Relaxed surfaces of RbZrAgTeSe2 (Cmcm)

Miller indices refer to the conventional cell with roughly a = 4.0 Å, b = 15.1 Å, c = 11.3 Å. A slab's termination, or an adsorbate's site, needn't be the most stable one. Unless it was free, the lattice is the bulk crystal's, which may come from another functional.

A (010) slab (4 Ag, 4 Rb, 8 Se, 4 Te and 4 Zr atoms), relaxed in r2SCAN+rVV10:
24
Lattice="4.0189 0 0 0 10.8768 0 0 0 31.0754" pbc="T T F"
Rb 0 8.158 8.234
Se 2.009 5.928 9.775
Se 2.009 10.387 9.775
Te 0 2.719 10.232
Ag 2.009 8.158 11.084
Zr 0 0.056 11.591
Zr 0 5.382 11.591
Ag 2.009 2.719 12.09
Te 0 8.158 12.904
Se 2.009 0.485 13.39
Se 2.009 4.954 13.39
Rb 0 2.719 15.224
Rb 2.009 8.158 15.851
Se 0 5.923 17.685
Se 0 10.392 17.685
Te 2.009 2.719 18.172
Ag 0 8.158 18.985
Zr 2.009 5.495 19.484
Zr 2.009 10.82 19.484
Ag 0 2.719 19.991
Te 2.009 8.158 20.844
Se 0 0.49 21.3
Se 0 4.949 21.3
Rb 2.009 2.719 22.841
